Relaxed point defects in V2Mo2C3 (C2/m)

Each is one defect in a periodic cell, named by the atoms that it adds and removes. Nearby atoms may have rearranged, and its site needn't be the most stable one. Unless it was free, the lattice is the bulk crystal's, which may come from another functional.

Au in place of one Mo atom (AuC30Mo19V20), relaxed in r2SCAN:
70
Lattice="-9.7549 0 -0.0154 -4.0446 7.4287 -5.1137 -4.0446 -7.4287 -5.1137" pbc="T T T"
V -14.302 0.001 -9.66
C -15.537 -1.498 -9.018
C -10.728 0.002 -9.006
C -15.536 1.503 -9.018
Mo -12.019 -1.496 -8.357
Mo -12.02 1.499 -8.358
Au -7.608 0.005 -8.092
Mo -14.722 -4.451 -7.024
Mo -9.873 -2.98 -7.011
Mo -14.696 -1.479 -7.028
Mo -9.995 0.002 -6.964
Mo -14.696 1.484 -7.028
Mo -9.872 2.984 -7.011
Mo -14.722 4.455 -7.025
C -11.149 -4.46 -6.362
C -6.265 -2.946 -6.361
C -6.265 2.95 -6.36
C -11.149 4.463 -6.362
C -11.189 -1.505 -6.343
C -6.224 0.002 -6.332
C -11.188 1.509 -6.343
V -12.442 -5.956 -5.689
V -7.576 -4.444 -5.686
V -12.471 -2.962 -5.699
V -12.472 0.002 -5.677
V -12.471 2.966 -5.699
V -7.576 4.448 -5.686
V -12.442 5.96 -5.691
V -7.551 -1.476 -5.646
V -7.551 1.48 -5.646
C -8.9 -5.928 -5.132
C -13.79 -4.474 -5.122
C -8.904 -2.952 -5.134
C -4.036 -1.489 -5.097
C -8.93 0.002 -5.123
C -4.036 1.493 -5.097
C -8.904 2.956 -5.133
C -13.79 4.478 -5.122
C -8.9 5.932 -5.133
V -5.386 -5.952 -4.607
V -10.229 -4.431 -4.576
V -5.381 -2.975 -4.551
V -10.25 -1.497 -4.551
V -10.25 1.501 -4.551
V -5.382 2.979 -4.552
V -10.228 4.435 -4.576
V -5.385 5.955 -4.607
V -5.341 0.002 -4.523
C -6.677 -4.446 -3.887
C -11.556 -2.968 -3.895
C -6.666 -1.483 -3.878
C -11.566 0.002 -3.903
C -6.666 1.487 -3.878
C -11.556 2.972 -3.895
C -6.677 4.45 -3.887
Mo -3.038 -4.481 -3.243
Mo -7.981 -2.956 -3.217
Mo -3.096 -1.483 -3.216
Mo -7.99 0.002 -3.223
Mo -3.095 1.487 -3.216
Mo -7.98 2.96 -3.217
Mo -3.036 4.486 -3.244
Mo -10.708 0.002 -1.952
Mo -5.806 -1.477 -1.904
Mo -5.806 1.481 -1.904
C -2.238 -1.495 -1.248
C -7.108 0.002 -1.236
C -2.238 1.498 -1.248
V -3.551 0.002 -0.582
C -9.763 0.002 -0.062
